Relaxed structures from a DFT study of interstitial H at the coherent twin boundary on (111) in Rh (Fm-3m)

They can include metastable forms and reference structures, such as a clean host or a free molecule. Learned potentials proposed many of the starting structures, and made any amorphous part.

A guest at one site (HRh192), relaxed in r2SCAN:
193
Lattice="8.0634 -4.6554 0 0 9.3109 0 0 0 35.1183" pbc="T T T"
Rh 8.062 -3.103 2.185
Rh 4.032 -0.777 2.186
Rh 6.719 -0.775 2.187
Rh 2.689 1.552 2.185
Rh 5.376 1.551 2.187
Rh 8.062 1.551 2.187
Rh 1.343 3.88 2.186
Rh 4.031 3.88 2.187
Rh 6.718 3.879 2.186
Rh 2.688 6.207 2.187
Rh 5.375 6.207 2.187
Rh 1.343 8.533 2.185
Rh 6.717 -3.878 4.381
Rh 5.374 -1.551 4.382
Rh 8.06 -1.552 4.381
Rh 1.343 0.776 4.37
Rh 4.033 0.778 4.381
Rh 6.719 0.776 4.383
Rh 2.69 3.104 4.381
Rh 5.377 3.104 4.382
Rh 1.343 5.429 4.382
Rh 4.031 5.431 4.383
Rh 0 7.756 4.381
Rh 2.686 7.756 4.381
Rh 6.708 -2.322 6.57
Rh 2.713 -0.015 6.552
Rh 5.378 0.002 6.574
Rh 8.06 0.001 6.574
Rh 4.042 2.334 6.57
Rh 6.719 2.324 6.574
Rh 1.343 2.357 6.552
Rh 8.037 4.64 6.552
Rh 2.691 4.657 6.574
Rh 5.372 4.657 6.574
Rh 1.343 6.971 6.57
Rh 4.031 6.979 6.574
H 1.343 0.776 7.68
Rh 8.036 -3.089 8.801
Rh 4.04 -0.781 8.782
Rh 6.719 -0.774 8.779
Rh 2.714 1.567 8.801
Rh 5.377 1.551 8.779
Rh 8.061 1.55 8.779
Rh 1.343 3.89 8.782
Rh 4.031 3.881 8.779
Rh 6.71 3.874 8.782
Rh 2.689 6.206 8.779
Rh 5.373 6.206 8.779
Rh 1.343 8.504 8.801
Rh 6.716 -2.326 10.989
Rh 2.69 -0.002 10.989
Rh 5.375 0 10.983
Rh 8.062 0 10.983
Rh 1.343 2.33 10.989
Rh 4.034 2.329 10.989
Rh 6.719 2.327 10.983
Rh 2.688 4.655 10.983
Rh 5.375 4.656 10.983
Rh 8.061 4.654 10.989
Rh 1.343 6.98 10.989
Rh 4.031 6.982 10.983
Rh 6.718 -3.88 13.171
Rh 5.374 -1.552 13.172
Rh 8.063 -1.551 13.171
Rh 1.343 0.776 13.172
Rh 4.032 0.776 13.171
Rh 6.719 0.776 13.171
Rh 2.688 3.104 13.171
Rh 5.376 3.104 13.172
Rh 1.343 5.43 13.172
Rh 4.031 5.431 13.171
Rh -0.001 7.758 13.171
Rh 2.688 7.758 13.171
Rh 5.375 -3.104 15.367
Rh 1.343 -0.776 15.367
Rh 4.031 -0.776 15.367
Rh 6.719 -0.776 15.367
Rh -0.001 1.552 15.367
Rh 2.687 1.552 15.367
Rh 5.375 1.552 15.367
Rh 1.343 3.879 15.367
Rh 4.031 3.879 15.367
Rh 6.719 3.879 15.367
Rh 0 6.207 15.367
Rh 2.687 6.207 15.367
Rh 4.031 -2.328 17.561
Rh 6.719 -2.328 17.561
Rh 0 0 17.561
Rh 2.687 0 17.561
Rh 5.375 0 17.561
Rh 1.343 2.327 17.561
Rh 4.031 2.328 17.561
Rh 6.719 2.328 17.561
Rh -0.001 4.655 17.561
Rh 2.687 4.655 17.561
Rh 5.375 4.655 17.561
Rh 1.343 6.983 17.561
Rh 6.719 -3.88 19.755
Rh 2.687 -1.552 19.755
Rh 5.375 -1.552 19.756
Rh 1.343 0.776 19.755
Rh 4.031 0.776 19.755
Rh 6.719 0.776 19.755
Rh 0 3.103 19.755
Rh 2.687 3.103 19.755
Rh 5.375 3.103 19.756
Rh 1.343 5.431 19.756
Rh 4.031 5.431 19.755
Rh 0 7.759 19.755
Rh 5.375 -3.104 21.951
Rh 1.343 -0.776 21.95
Rh 4.031 -0.776 21.951
Rh 6.719 -0.776 21.951
Rh 0 1.552 21.95
Rh 2.687 1.552 21.95
Rh 5.375 1.552 21.951
Rh 1.343 3.879 21.951
Rh 4.031 3.879 21.951
Rh 6.719 3.879 21.951
Rh 0 6.207 21.951
Rh 2.687 6.207 21.951
Rh 4.031 -2.328 24.137
Rh 6.719 -2.328 24.137
Rh -0.001 0 24.137
Rh 2.687 0 24.137
Rh 5.375 0 24.137
Rh 1.343 2.328 24.137
Rh 4.031 2.327 24.137
Rh 6.719 2.327 24.137
Rh 0 4.655 24.137
Rh 2.687 4.655 24.137
Rh 5.375 4.655 24.137
Rh 1.343 6.983 24.137
Rh 6.719 -3.88 26.336
Rh 2.687 -1.552 26.336
Rh 5.375 -1.552 26.336
Rh 1.343 0.776 26.336
Rh 4.031 0.776 26.336
Rh 6.719 0.776 26.336
Rh 0 3.103 26.336
Rh 2.687 3.103 26.336
Rh 5.375 3.103 26.336
Rh 1.343 5.431 26.336
Rh 4.031 5.431 26.336
Rh 0 7.759 26.336
Rh 4.031 -2.328 28.534
Rh 6.719 -2.328 28.534
Rh 0 0 28.535
Rh 2.687 0 28.535
Rh 5.375 0 28.534
Rh 1.343 2.328 28.535
Rh 4.031 2.327 28.534
Rh 6.719 2.327 28.534
Rh 0 4.655 28.534
Rh 2.687 4.655 28.534
Rh 5.375 4.655 28.534
Rh 1.343 6.983 28.534
Rh 5.375 -3.104 30.721
Rh 1.343 -0.776 30.721
Rh 4.031 -0.776 30.721
Rh 6.719 -0.776 30.721
Rh -0.001 1.552 30.721
Rh 2.688 1.552 30.721
Rh 5.375 1.552 30.721
Rh 1.343 3.879 30.721
Rh 4.031 3.879 30.721
Rh 6.719 3.879 30.721
Rh 0 6.207 30.721
Rh 2.687 6.207 30.721
Rh 6.719 -3.88 32.916
Rh 2.687 -1.552 32.916
Rh 5.375 -1.552 32.916
Rh 1.343 0.776 32.916
Rh 4.031 0.776 32.916
Rh 6.719 0.776 32.916
Rh 0 3.103 32.916
Rh 2.687 3.103 32.916
Rh 5.375 3.103 32.916
Rh 1.343 5.431 32.916
Rh 4.031 5.431 32.916
Rh 0 7.759 32.916
Rh 4.031 -2.328 35.11
Rh 6.719 -2.328 35.111
Rh 0 0 35.11
Rh 2.687 0 35.11
Rh 5.375 0 35.11
Rh 1.343 2.327 35.11
Rh 4.031 2.328 35.111
Rh 6.719 2.327 35.11
Rh -0.001 4.655 35.11
Rh 2.688 4.655 35.11
Rh 5.375 4.656 35.11
Rh 1.343 6.983 35.111

A guest at one site (HRh192), relaxed in r2SCAN:
193
Lattice="8.0634 -4.6554 0 0 9.3109 0 0 0 35.1183" pbc="T T T"
Rh 4.032 -2.328 -0.002
Rh 6.72 -2.327 -0.002
Rh 0 0 -0.002
Rh 2.688 0 -0.002
Rh 5.376 0 -0.002
Rh 1.344 2.328 -0.002
Rh 4.032 2.328 -0.002
Rh 6.72 2.328 -0.002
Rh 0 4.656 -0.002
Rh 2.688 4.656 -0.002
Rh 5.376 4.656 -0.002
Rh 1.344 6.983 -0.002
Rh 5.376 -3.103 2.192
Rh 1.344 -0.776 2.192
Rh 4.032 -0.776 2.192
Rh 6.72 -0.776 2.192
Rh 0 1.552 2.192
Rh 2.688 1.552 2.192
Rh 5.376 1.552 2.192
Rh 1.344 3.88 2.192
Rh 4.032 3.88 2.192
Rh 6.72 3.88 2.192
Rh 0 6.207 2.192
Rh 2.688 6.208 2.192
Rh 6.72 -3.879 4.387
Rh 2.688 -1.552 4.387
Rh 5.376 -1.552 4.387
Rh 1.344 0.776 4.387
Rh 4.032 0.776 4.387
Rh 6.72 0.776 4.387
Rh 0 3.104 4.387
Rh 2.688 3.104 4.387
Rh 5.376 3.104 4.387
Rh 1.344 5.432 4.387
Rh 4.032 5.432 4.387
Rh 0 7.759 4.387
Rh 4.032 -2.328 6.573
Rh 6.72 -2.327 6.573
Rh 0 0 6.573
Rh 2.688 0 6.573
Rh 5.376 0 6.573
Rh 1.344 2.328 6.573
Rh 4.032 2.328 6.573
Rh 6.72 2.328 6.573
Rh 0 4.656 6.573
Rh 2.688 4.656 6.573
Rh 5.376 4.656 6.573
Rh 1.344 6.983 6.573
Rh 5.376 -3.103 8.771
Rh 1.344 -0.776 8.771
Rh 4.032 -0.776 8.771
Rh 6.72 -0.776 8.771
Rh 0 1.552 8.771
Rh 2.688 1.552 8.772
Rh 5.376 1.552 8.771
Rh 1.344 3.88 8.771
Rh 4.032 3.88 8.771
Rh 6.72 3.88 8.771
Rh 0 6.207 8.771
Rh 2.688 6.207 8.771
Rh 4.032 -2.328 10.97
Rh 6.72 -2.328 10.97
Rh 0 0 10.97
Rh 2.688 0 10.97
Rh 5.376 0 10.97
Rh 1.344 2.328 10.97
Rh 4.032 2.328 10.97
Rh 6.72 2.328 10.97
Rh 0 4.656 10.97
Rh 2.688 4.656 10.97
Rh 5.376 4.656 10.97
Rh 1.344 6.983 10.97
Rh 6.719 -3.879 13.156
Rh 2.688 -1.551 13.155
Rh 5.376 -1.552 13.156
Rh 1.344 0.776 13.156
Rh 4.032 0.776 13.156
Rh 6.72 0.776 13.156
Rh 0.001 3.104 13.155
Rh 2.688 3.104 13.156
Rh 5.375 3.104 13.155
Rh 1.344 5.432 13.156
Rh 4.032 5.432 13.156
Rh 0 7.759 13.156
Rh 5.376 -3.103 15.351
Rh 1.344 -0.776 15.351
Rh 4.032 -0.776 15.351
Rh 6.721 -0.776 15.35
Rh 0 1.552 15.351
Rh 2.688 1.552 15.35
Rh 5.376 1.552 15.351
Rh 1.344 3.88 15.351
Rh 4.032 3.88 15.351
Rh 6.719 3.879 15.35
Rh 0 6.207 15.351
Rh 2.688 6.209 15.35
Rh 4.032 -2.328 17.546
Rh 6.719 -2.328 17.546
Rh 2.688 -0.001 17.543
Rh 5.377 -0.001 17.544
Rh 1.343 2.329 17.543
Rh 4.033 2.329 17.543
Rh 6.72 2.328 17.546
Rh 0 4.656 17.546
Rh 2.688 4.657 17.544
Rh 5.376 4.656 17.546
Rh 8.062 4.655 17.544
Rh 1.344 6.983 17.546
Rh 6.718 -3.879 19.742
Rh 2.688 -1.552 19.742
Rh 5.376 -1.553 19.742
Rh 1.336 0.771 19.729
Rh 4.04 0.771 19.729
Rh 6.721 0.776 19.742
Rh 0 3.104 19.742
Rh 2.688 3.113 19.729
Rh 5.376 3.104 19.742
Rh 1.343 5.433 19.742
Rh 4.033 5.433 19.742
Rh 0 7.758 19.742
Rh 2.688 1.552 21.848
Rh 5.376 -3.103 21.939
Rh 8.056 -3.106 21.937
Rh 4.037 -0.781 21.937
Rh 6.72 -0.776 21.941
Rh 5.383 1.55 21.937
Rh 1.342 3.887 21.937
Rh 4.034 3.887 21.937
Rh 6.719 3.879 21.941
Rh 0 6.207 21.939
Rh 2.688 6.208 21.941
Rh 1.339 8.53 21.937
H 2.688 1.552 23.589
Rh 6.706 -2.327 24.133
Rh 5.38 -0.002 24.133
Rh 8.056 0.012 24.133
Rh 6.734 2.328 24.133
Rh 2.688 4.66 24.133
Rh 5.383 4.668 24.133
Rh 8.06 4.653 24.133
Rh 1.337 6.971 24.133
Rh 4.039 6.971 24.133
Rh 2.688 -0.09 24.166
Rh 1.266 2.373 24.166
Rh 4.11 2.373 24.166
Rh 6.721 -3.877 26.339
Rh 5.373 -1.552 26.339
Rh 1.342 0.775 26.349
Rh 4.034 0.775 26.349
Rh 6.718 0.779 26.339
Rh 2.688 3.106 26.349
Rh 1.342 5.429 26.339
Rh 4.034 5.429 26.339
Rh 0.003 7.759 26.339
Rh 8.054 -1.546 26.353
Rh 5.385 3.109 26.353
Rh 2.688 7.749 26.353
Rh 4.033 -2.329 28.542
Rh 6.718 -2.328 28.542
Rh 0.001 0 28.541
Rh 2.688 0 28.543
Rh 5.375 0 28.541
Rh 1.344 2.328 28.543
Rh 4.032 2.328 28.543
Rh 6.721 2.328 28.542
Rh 0 4.657 28.542
Rh 2.688 4.655 28.541
Rh 5.376 4.657 28.542
Rh 1.343 6.982 28.542
Rh 5.376 -3.103 30.728
Rh 8.063 -3.103 30.728
Rh 1.344 -0.777 30.728
Rh 4.032 -0.777 30.728
Rh 6.719 -0.775 30.727
Rh 2.688 1.552 30.727
Rh 5.377 1.552 30.728
Rh 1.343 3.88 30.728
Rh 4.033 3.88 30.728
Rh 6.721 3.88 30.727
Rh 0 6.207 30.728
Rh 2.688 6.206 30.727
Rh 6.72 -3.88 32.923
Rh 2.688 -1.551 32.923
Rh 5.376 -1.551 32.923
Rh 1.344 0.776 32.922
Rh 4.032 0.776 32.922
Rh 6.72 0.776 32.923
Rh 0 3.104 32.923
Rh 2.688 3.104 32.922
Rh 5.376 3.104 32.923
Rh 1.344 5.432 32.923
Rh 4.032 5.432 32.923
Rh 0 7.759 32.923

A guest at one site (HRh192), relaxed in r2SCAN:
193
Lattice="8.0634 -4.6554 0 0 9.3109 0 0 0 35.1183" pbc="T T T"
Rh 4.032 -2.328 0
Rh 6.72 -2.328 0.001
Rh 0 0 0
Rh 2.688 0 0
Rh 5.376 0 0
Rh 1.344 2.328 0
Rh 4.032 2.328 0.001
Rh 6.72 2.328 0
Rh 0 4.656 0
Rh 2.688 4.656 0
Rh 5.376 4.656 0
Rh 1.344 6.984 0.001
Rh 5.376 -3.103 2.194
Rh 1.344 -0.775 2.194
Rh 4.032 -0.776 2.194
Rh 6.72 -0.776 2.194
Rh 0.001 1.552 2.194
Rh 2.688 1.552 2.194
Rh 5.376 1.552 2.194
Rh 1.344 3.88 2.194
Rh 4.032 3.88 2.194
Rh 6.72 3.88 2.194
Rh 0 6.208 2.194
Rh 2.688 6.208 2.194
Rh 6.72 -3.879 4.389
Rh 2.688 -1.551 4.389
Rh 5.376 -1.551 4.389
Rh 1.344 0.776 4.388
Rh 4.032 0.776 4.389
Rh 6.72 0.776 4.388
Rh 0 3.104 4.389
Rh 2.688 3.104 4.389
Rh 5.376 3.104 4.389
Rh 1.344 5.432 4.389
Rh 4.032 5.432 4.388
Rh 0 7.759 4.389
Rh 4.032 -2.327 6.574
Rh 6.72 -2.327 6.574
Rh 0 0 6.574
Rh 2.688 0 6.574
Rh 5.376 0 6.574
Rh 1.344 2.328 6.574
Rh 4.032 2.328 6.574
Rh 6.72 2.328 6.574
Rh 0 4.656 6.574
Rh 2.688 4.656 6.574
Rh 5.376 4.656 6.574
Rh 1.344 6.983 6.574
Rh 5.376 -3.103 8.773
Rh 1.344 -0.776 8.773
Rh 4.032 -0.776 8.773
Rh 6.72 -0.776 8.773
Rh 0 1.552 8.773
Rh 2.688 1.552 8.773
Rh 5.376 1.552 8.773
Rh 1.344 3.88 8.773
Rh 4.032 3.88 8.773
Rh 6.72 3.88 8.773
Rh 0 6.208 8.773
Rh 2.688 6.208 8.773
Rh 4.032 -2.327 10.971
Rh 6.72 -2.327 10.971
Rh 0.001 0 10.971
Rh 2.688 0 10.971
Rh 5.376 0 10.971
Rh 1.344 2.328 10.971
Rh 4.032 2.328 10.971
Rh 6.72 2.328 10.971
Rh 0 4.656 10.971
Rh 2.688 4.656 10.971
Rh 5.376 4.656 10.971
Rh 1.344 6.983 10.971
Rh 6.72 -3.879 13.157
Rh 2.688 -1.552 13.157
Rh 5.376 -1.552 13.157
Rh 1.344 0.776 13.157
Rh 4.032 0.776 13.157
Rh 6.72 0.776 13.156
Rh 0 3.104 13.157
Rh 2.688 3.104 13.157
Rh 5.376 3.104 13.157
Rh 1.344 5.432 13.157
Rh 4.032 5.432 13.156
Rh 0 7.759 13.157
Rh 5.376 -3.103 15.352
Rh 1.344 -0.775 15.351
Rh 4.032 -0.776 15.352
Rh 6.72 -0.776 15.352
Rh 0.001 1.552 15.351
Rh 2.688 1.552 15.351
Rh 5.376 1.552 15.352
Rh 1.344 3.88 15.352
Rh 4.032 3.88 15.352
Rh 6.72 3.88 15.352
Rh 0 6.208 15.352
Rh 2.688 6.208 15.352
Rh 4.032 -2.328 17.546
Rh 6.721 -2.328 17.545
Rh 0 0 17.545
Rh 2.688 0 17.545
Rh 5.376 0 17.546
Rh 1.344 2.328 17.545
Rh 4.031 2.327 17.545
Rh 6.72 2.328 17.546
Rh 0 4.656 17.546
Rh 2.688 4.656 17.546
Rh 5.376 4.656 17.546
Rh 1.344 6.985 17.545
Rh 6.719 -3.879 19.739
Rh 2.689 -1.552 19.739
Rh 5.378 -1.552 19.739
Rh 1.344 0.776 19.739
Rh 4.033 0.776 19.739
Rh 6.72 0.776 19.741
Rh 0 3.105 19.739
Rh 2.689 3.105 19.739
Rh 5.375 3.103 19.739
Rh 1.344 5.433 19.739
Rh 4.032 5.432 19.741
Rh 0 7.759 19.739
Rh 5.378 -3.105 21.937
Rh 1.344 -0.777 21.93
Rh 4.042 -0.781 21.924
Rh 6.722 -0.777 21.937
Rh 0 1.553 21.93
Rh 2.689 1.553 21.93
Rh 5.374 1.551 21.937
Rh 1.344 3.891 21.924
Rh 4.03 3.879 21.937
Rh 6.711 3.874 21.924
Rh 0 6.21 21.937
Rh 2.688 6.21 21.937
Rh 6.716 -2.325 24.131
Rh 2.764 -0.043 24.098
Rh 5.39 0 24.129
Rh 8.057 0.012 24.129
Rh 4.036 2.33 24.131
Rh 6.713 2.316 24.129
Rh 1.344 2.416 24.098
Rh 7.988 4.612 24.098
Rh 2.695 4.667 24.129
Rh 5.363 4.656 24.129
Rh 1.344 6.979 24.131
Rh 4.039 6.972 24.129
H 1.344 0.776 24.695
Rh 5.377 -1.552 26.336
Rh 8.061 -1.547 26.341
Rh 4.038 0.776 26.341
Rh 6.72 0.776 26.337
Rh 2.691 3.109 26.341
Rh 5.375 3.103 26.336
Rh 8.061 3.099 26.341
Rh 1.344 5.433 26.336
Rh 4.032 5.432 26.337
Rh 6.714 5.432 26.341
Rh 2.691 7.755 26.341
Rh 1.344 0.776 26.436
Rh 4.032 -2.329 28.54
Rh 6.721 -2.328 28.54
Rh 5.377 0.001 28.54
Rh 4.031 2.328 28.54
Rh 6.72 2.327 28.54
Rh -0.001 4.657 28.54
Rh 2.689 4.657 28.54
Rh 5.375 4.656 28.54
Rh 1.344 6.984 28.54
Rh 2.697 -0.005 28.556
Rh 1.344 2.339 28.556
Rh 8.055 4.65 28.556
Rh 5.375 -3.103 30.728
Rh 8.062 -3.102 30.732
Rh 4.034 -0.777 30.731
Rh 6.719 -0.775 30.728
Rh 2.69 1.553 30.732
Rh 5.377 1.553 30.728
Rh 1.344 3.882 30.731
Rh 4.033 3.88 30.728
Rh 6.718 3.879 30.731
Rh 0 6.207 30.728
Rh 2.688 6.207 30.728
Rh 1.344 8.534 30.732
Rh 6.72 -3.88 32.925
Rh 2.689 -1.552 32.925
Rh 5.377 -1.552 32.925
Rh 1.344 0.776 32.925
Rh 4.032 0.776 32.925
Rh 6.72 0.776 32.924
Rh 0.001 3.104 32.925
Rh 2.688 3.104 32.925
Rh 5.375 3.103 32.925
Rh 1.344 5.433 32.925
Rh 4.032 5.432 32.924
Rh 0 7.759 32.925

A guest at one site (HRh192), relaxed in r2SCAN:
193
Lattice="8.0634 -4.6554 0 0 9.3109 0 0 0 35.1183" pbc="T T T"
Rh 4.032 -2.328 -0.002
Rh 6.72 -2.328 -0.002
Rh 0 0 -0.002
Rh 2.688 0 -0.002
Rh 5.376 0 -0.002
Rh 1.344 2.328 -0.002
Rh 4.032 2.328 -0.002
Rh 6.72 2.328 -0.002
Rh 0 4.656 -0.002
Rh 2.688 4.656 -0.002
Rh 5.376 4.656 -0.002
Rh 1.344 6.983 -0.002
Rh 5.376 -3.104 2.193
Rh 1.344 -0.776 2.192
Rh 4.032 -0.776 2.192
Rh 6.72 -0.776 2.193
Rh 0.001 1.552 2.192
Rh 2.688 1.552 2.192
Rh 5.376 1.552 2.193
Rh 1.344 3.88 2.192
Rh 4.032 3.88 2.193
Rh 6.72 3.88 2.192
Rh 0.001 6.207 2.193
Rh 2.688 6.207 2.193
Rh 6.72 -3.879 4.388
Rh 2.688 -1.552 4.388
Rh 5.376 -1.552 4.388
Rh 1.344 0.776 4.388
Rh 4.032 0.776 4.388
Rh 6.72 0.776 4.388
Rh 0 3.104 4.388
Rh 2.688 3.104 4.388
Rh 5.376 3.104 4.388
Rh 1.344 5.431 4.388
Rh 4.032 5.431 4.388
Rh 0.001 7.759 4.388
Rh 4.032 -2.328 6.574
Rh 6.72 -2.328 6.574
Rh 0.001 0 6.574
Rh 2.688 0 6.574
Rh 5.376 0 6.574
Rh 1.344 2.328 6.574
Rh 4.032 2.328 6.574
Rh 6.72 2.328 6.574
Rh 0.001 4.656 6.574
Rh 2.688 4.656 6.574
Rh 5.376 4.656 6.574
Rh 1.344 6.983 6.574
Rh 5.376 -3.103 8.773
Rh 1.344 -0.776 8.774
Rh 4.032 -0.776 8.773
Rh 6.72 -0.776 8.773
Rh 0 1.552 8.774
Rh 2.688 1.552 8.774
Rh 5.376 1.552 8.773
Rh 1.344 3.88 8.773
Rh 4.032 3.88 8.773
Rh 6.72 3.88 8.773
Rh 0.001 6.207 8.773
Rh 2.688 6.207 8.773
Rh 4.032 -2.328 10.972
Rh 6.72 -2.328 10.972
Rh 0 0 10.973
Rh 2.688 0 10.973
Rh 5.376 0 10.972
Rh 1.344 2.328 10.973
Rh 4.032 2.328 10.972
Rh 6.72 2.328 10.972
Rh 0 4.656 10.972
Rh 2.688 4.656 10.972
Rh 5.376 4.656 10.972
Rh 1.344 6.983 10.972
Rh 6.72 -3.879 13.159
Rh 2.688 -1.552 13.159
Rh 5.376 -1.552 13.159
Rh 1.344 0.776 13.159
Rh 4.032 0.776 13.159
Rh 6.72 0.776 13.159
Rh 0.001 3.104 13.159
Rh 2.688 3.104 13.159
Rh 5.376 3.104 13.159
Rh 1.344 5.432 13.159
Rh 4.032 5.431 13.159
Rh 0 7.759 13.159
Rh 5.376 -3.104 15.354
Rh 1.344 -0.776 15.354
Rh 4.032 -0.776 15.355
Rh 6.72 -0.776 15.354
Rh 0.001 1.552 15.354
Rh 2.688 1.552 15.354
Rh 5.376 1.552 15.354
Rh 1.344 3.88 15.355
Rh 4.032 3.88 15.354
Rh 6.72 3.88 15.355
Rh 0 6.208 15.354
Rh 2.688 6.208 15.354
Rh 4.032 -2.328 17.549
Rh 6.719 -2.327 17.549
Rh -0.001 -0.001 17.548
Rh 2.689 -0.001 17.548
Rh 5.377 0 17.549
Rh 1.344 2.329 17.548
Rh 4.033 2.328 17.549
Rh 6.72 2.327 17.549
Rh 0 4.656 17.549
Rh 2.689 4.656 17.549
Rh 5.375 4.656 17.549
Rh 1.344 6.983 17.549
Rh 2.691 -1.552 19.743
Rh 5.377 -1.552 19.744
Rh 1.344 0.776 19.732
Rh 4.034 0.774 19.743
Rh 6.72 0.776 19.744
Rh 0.001 3.106 19.743
Rh 2.688 3.106 19.743
Rh 5.375 3.103 19.744
Rh 8.062 3.103 19.743
Rh 1.344 5.432 19.744
Rh 4.032 5.431 19.744
Rh 6.718 5.43 19.743
Rh 8.037 -3.088 21.923
Rh 4.043 -0.782 21.939
Rh 6.721 -0.773 21.945
Rh 2.715 1.567 21.923
Rh 5.378 1.55 21.945
Rh 8.061 1.551 21.945
Rh 1.344 3.892 21.939
Rh 4.032 3.882 21.945
Rh 6.71 3.874 21.939
Rh 2.691 6.206 21.945
Rh 5.374 6.206 21.945
Rh 1.344 8.504 21.923
H 1.344 0.776 23.041
Rh 6.709 -2.321 24.14
Rh 5.378 0.002 24.135
Rh 8.061 0.001 24.135
Rh 4.043 2.334 24.14
Rh 6.721 2.325 24.135
Rh 2.691 4.657 24.135
Rh 5.374 4.658 24.135
Rh 1.344 6.971 24.14
Rh 4.032 6.98 24.135
Rh 2.715 -0.015 24.157
Rh 1.344 2.359 24.157
Rh 8.037 4.64 24.157
Rh 6.718 -3.878 26.341
Rh 5.375 -1.551 26.339
Rh 8.061 -1.551 26.341
Rh 4.034 0.778 26.341
Rh 6.72 0.776 26.339
Rh 2.691 3.105 26.341
Rh 5.377 3.104 26.339
Rh 1.344 5.43 26.339
Rh 4.032 5.431 26.339
Rh 0.001 7.756 26.341
Rh 2.688 7.756 26.341
Rh 1.344 0.776 26.353
Rh 4.032 -2.328 28.539
Rh 6.72 -2.327 28.541
Rh 0 0 28.542
Rh 2.689 0 28.542
Rh 5.376 0 28.539
Rh 1.344 2.329 28.542
Rh 4.033 2.328 28.541
Rh 6.72 2.328 28.539
Rh 0 4.656 28.539
Rh 2.689 4.656 28.539
Rh 5.376 4.656 28.539
Rh 1.344 6.983 28.541
Rh 5.376 -3.103 30.727
Rh 1.344 -0.776 30.727
Rh 4.032 -0.776 30.726
Rh 6.72 -0.775 30.727
Rh 0 1.552 30.727
Rh 2.689 1.552 30.727
Rh 5.377 1.552 30.727
Rh 1.344 3.88 30.726
Rh 4.033 3.88 30.727
Rh 6.72 3.88 30.726
Rh 0 6.207 30.727
Rh 2.688 6.207 30.727
Rh 6.72 -3.879 32.922
Rh 2.688 -1.552 32.922
Rh 5.376 -1.552 32.922
Rh 1.344 0.776 32.922
Rh 4.032 0.776 32.922
Rh 6.72 0.776 32.922
Rh 0.001 3.104 32.922
Rh 2.688 3.104 32.922
Rh 5.376 3.104 32.922
Rh 1.344 5.432 32.922
Rh 4.032 5.431 32.922
Rh 0 7.759 32.922
